Relaxed structures: Im-3m Cr(110) on Imma BaAg2(121)

9 cells of Cr(110) on 2 of BaAg2(121), with [1-1-3] along [10-1]; the film is strained by +4.6% and −2.1% in the plane and −1.4% along its normal. The learned potential PET-MAD placed the film on the substrate, for up to three pairs of terminations. DFT then relaxed up to 6 Å on each side of the interface, with the rest of the substrate held and the rest of the film rigid, and the same atoms of each slab alone.

The interface (Ag32Ba16Cr108), relaxed in r2SCAN+rVV10:
156
Lattice="-3.6076 9.0197 0 -12.5775 0 0 0 0 35.84" pbc="T T F"
Ag -14.923 6.734 6.784
Ag -8.634 6.734 6.784
Ba -10.215 3.676 6.957
Ba -3.927 3.676 6.957
Ag -7.168 2.125 7.235
Ag -0.879 2.125 7.235
Ba -11.737 7.909 7.17
Ba -5.448 7.909 7.17
Ag -11.254 0.433 7.466
Ag -4.965 0.433 7.466
Ag -13.389 4.783 8.032
Ag -7.1 4.783 8.032
Ag -9.15 1.31 9.238
Ag -2.861 1.31 9.238
Ag -11.42 5.629 9.852
Ag -5.132 5.629 9.852
Ba -14.586 7.283 10.035
Ba -8.298 7.283 10.035
Ag -9.092 3.997 10.211
Ag -2.803 3.997 10.211
Ba -12.295 2.323 10.263
Ba -6.006 2.323 10.263
Ag -11.466 8.304 10.836
Ag -5.178 8.304 10.836
Ag -7.306 4.754 12.238
Ag -13.644 4.753 12.319
Ag -5.818 0.053 12.601
Ag -12.13 0.049 12.684
Ba -2.668 1.62 13.027
Ba -8.976 1.554 13.074
Ba -10.58 5.811 13.063
Ba -4.241 5.81 13.134
Ag -7.21 7.408 13.359
Ag -13.603 7.354 13.599
Ag -12.031 2.793 13.748
Ag -5.881 2.719 13.751
Ba -7.575 4.91 15.686
Ba -9.208 8.937 15.766
Ba -11.977 0.152 15.936
Ba -13.766 4.742 15.9
Ag -6.17 7.932 16.098
Ag -10.535 3.235 16.239
Ag -12.431 7.993 16.25
Ag -4.963 3.148 16.383
Ag -2.689 1.626 16.474
Ag -8.171 1.726 16.481
Ag -4.441 5.883 16.534
Ag -10.534 5.996 16.465
Cr -7.804 0.1 18.743
Cr -3.597 0.125 18.714
Cr -9.825 1.64 18.699
Cr -5.618 1.63 18.715
Cr -7.574 3.162 18.738
Cr -3.386 3.159 18.727
Cr -9.599 4.627 18.717
Cr -7.384 6.183 18.726
Cr -5.171 7.645 18.721
Cr -1.356 1.654 18.796
Cr -11.819 3.132 18.754
Cr -5.411 4.642 18.788
Cr -11.667 6.156 18.823
Cr -3.152 6.17 18.837
Cr -13.626 7.639 18.775
Cr -9.421 7.602 18.753
Cr -11.977 0.13 18.931
Cr -13.793 4.642 18.932
Cr -5.699 0.13 20.825
Cr -7.697 1.635 20.83
Cr -3.511 1.637 20.832
Cr -9.688 3.138 20.831
Cr -5.501 3.138 20.841
Cr -7.504 4.649 20.832
Cr -9.499 6.14 20.84
Cr -7.301 7.654 20.829
Cr -9.873 0.139 20.869
Cr -1.52 0.13 20.864
Cr -11.875 1.648 20.876
Cr -1.316 3.13 20.879
Cr -11.679 4.642 20.874
Cr -3.323 4.639 20.882
Cr -13.692 6.155 20.905
Cr -5.308 6.152 20.855
Cr -11.504 7.649 20.862
Cr -3.117 7.645 20.891
Cr -11.985 0.136 22.948
Cr -7.786 0.136 22.936
Cr -3.609 0.132 22.932
Cr -9.785 1.64 22.938
Cr -5.602 1.633 22.93
Cr -1.411 1.634 22.941
Cr -11.786 3.141 22.943
Cr -7.597 3.141 22.929
Cr -3.412 3.135 22.941
Cr -9.59 4.643 22.934
Cr -5.414 4.641 22.937
Cr -11.589 6.147 22.945
Cr -7.405 6.146 22.931
Cr -5.216 7.649 22.942
Cr -9.399 7.65 22.931
Cr -13.789 4.641 22.952
Cr -3.216 6.144 22.952
Cr -13.592 7.654 22.951
Cr -9.89 0.133 25.022
Cr -5.697 0.133 25.022
Cr -1.505 0.133 25.022
Cr -11.888 1.636 25.022
Cr -7.696 1.636 25.022
Cr -3.504 1.636 25.022
Cr -9.695 3.14 25.022
Cr -5.502 3.14 25.022
Cr -1.31 3.14 25.022
Cr -11.694 4.643 25.022
Cr -7.501 4.643 25.022
Cr -3.308 4.643 25.022
Cr -13.692 6.146 25.022
Cr -9.5 6.146 25.022
Cr -5.307 6.146 25.022
Cr -11.498 7.649 25.022
Cr -7.306 7.649 25.022
Cr -3.114 7.649 25.022
Cr -11.986 0.133 27.08
Cr -7.793 0.133 27.08
Cr -3.601 0.133 27.08
Cr -9.792 1.636 27.08
Cr -5.6 1.636 27.08
Cr -1.407 1.636 27.08
Cr -11.791 3.14 27.08
Cr -7.598 3.14 27.08
Cr -3.406 3.14 27.08
Cr -13.79 4.643 27.08
Cr -9.597 4.643 27.08
Cr -5.405 4.643 27.08
Cr -11.596 6.146 27.08
Cr -7.404 6.146 27.08
Cr -3.211 6.146 27.08
Cr -13.595 7.649 27.08
Cr -9.402 7.649 27.08
Cr -5.21 7.649 27.08
Cr -9.89 0.133 29.139
Cr -5.697 0.133 29.139
Cr -1.505 0.133 29.139
Cr -11.888 1.636 29.139
Cr -7.696 1.636 29.139
Cr -3.504 1.636 29.139
Cr -9.695 3.14 29.139
Cr -5.502 3.14 29.139
Cr -1.31 3.14 29.139
Cr -11.694 4.643 29.139
Cr -7.501 4.643 29.139
Cr -3.308 4.643 29.139
Cr -13.692 6.146 29.139
Cr -9.5 6.146 29.139
Cr -5.307 6.146 29.139
Cr -11.498 7.649 29.139
Cr -7.306 7.649 29.139
Cr -3.114 7.649 29.139

The strained slab of Im-3m Cr(110) alone (Cr108), relaxed in r2SCAN+rVV10:
108
Lattice="-3.6076 9.0197 0 -12.5775 0 0 0 0 24" pbc="T T F"
Cr -11.985 0.128 6.83
Cr -7.792 0.128 6.83
Cr -3.6 0.128 6.83
Cr -9.791 1.631 6.83
Cr -5.598 1.631 6.83
Cr -1.406 1.631 6.83
Cr -11.79 3.134 6.83
Cr -7.597 3.134 6.83
Cr -3.405 3.134 6.83
Cr -13.788 4.637 6.83
Cr -9.596 4.637 6.83
Cr -5.403 4.637 6.83
Cr -11.595 6.141 6.83
Cr -7.402 6.141 6.83
Cr -3.21 6.141 6.83
Cr -13.593 7.644 6.83
Cr -9.401 7.644 6.83
Cr -5.208 7.644 6.83
Cr -9.888 0.127 8.894
Cr -5.696 0.127 8.894
Cr -1.503 0.127 8.894
Cr -11.887 1.631 8.894
Cr -7.694 1.631 8.894
Cr -3.502 1.631 8.894
Cr -9.693 3.134 8.894
Cr -5.501 3.134 8.894
Cr -1.308 3.134 8.894
Cr -11.692 4.637 8.894
Cr -7.5 4.637 8.894
Cr -3.307 4.637 8.894
Cr -13.691 6.141 8.894
Cr -9.498 6.141 8.894
Cr -5.306 6.141 8.894
Cr -11.497 7.644 8.894
Cr -7.305 7.644 8.894
Cr -3.112 7.644 8.894
Cr -11.984 0.127 10.96
Cr -7.792 0.127 10.96
Cr -3.6 0.127 10.96
Cr -9.791 1.631 10.96
Cr -5.598 1.631 10.96
Cr -1.406 1.631 10.96
Cr -11.79 3.134 10.96
Cr -7.597 3.134 10.96
Cr -3.405 3.134 10.96
Cr -13.788 4.637 10.96
Cr -9.596 4.637 10.96
Cr -5.403 4.637 10.96
Cr -11.595 6.141 10.96
Cr -7.402 6.141 10.96
Cr -3.21 6.141 10.96
Cr -13.593 7.644 10.96
Cr -9.401 7.644 10.96
Cr -5.208 7.644 10.96
Cr -9.888 0.127 13.029
Cr -5.696 0.127 13.029
Cr -1.503 0.127 13.029
Cr -11.887 1.631 13.029
Cr -7.694 1.631 13.029
Cr -3.502 1.631 13.029
Cr -9.693 3.134 13.029
Cr -5.501 3.134 13.029
Cr -1.308 3.134 13.029
Cr -11.692 4.637 13.029
Cr -7.5 4.637 13.029
Cr -3.307 4.637 13.029
Cr -13.691 6.141 13.029
Cr -9.498 6.141 13.029
Cr -5.306 6.141 13.029
Cr -11.497 7.644 13.029
Cr -7.305 7.644 13.029
Cr -3.112 7.644 13.029
Cr -11.984 0.127 15.087
Cr -7.792 0.127 15.087
Cr -3.6 0.127 15.087
Cr -9.791 1.631 15.087
Cr -5.598 1.631 15.087
Cr -1.406 1.631 15.087
Cr -11.79 3.134 15.087
Cr -7.597 3.134 15.087
Cr -3.405 3.134 15.087
Cr -13.788 4.637 15.087
Cr -9.596 4.637 15.087
Cr -5.403 4.637 15.087
Cr -11.595 6.141 15.087
Cr -7.402 6.141 15.087
Cr -3.21 6.141 15.087
Cr -13.593 7.644 15.087
Cr -9.401 7.644 15.087
Cr -5.208 7.644 15.087
Cr -9.888 0.127 17.146
Cr -5.696 0.127 17.146
Cr -1.503 0.127 17.146
Cr -11.887 1.631 17.146
Cr -7.694 1.631 17.146
Cr -3.502 1.631 17.146
Cr -9.693 3.134 17.146
Cr -5.501 3.134 17.146
Cr -1.308 3.134 17.146
Cr -11.692 4.637 17.146
Cr -7.5 4.637 17.146
Cr -3.307 4.637 17.146
Cr -13.691 6.141 17.146
Cr -9.498 6.141 17.146
Cr -5.306 6.141 17.146
Cr -11.497 7.644 17.146
Cr -7.305 7.644 17.146
Cr -3.112 7.644 17.146
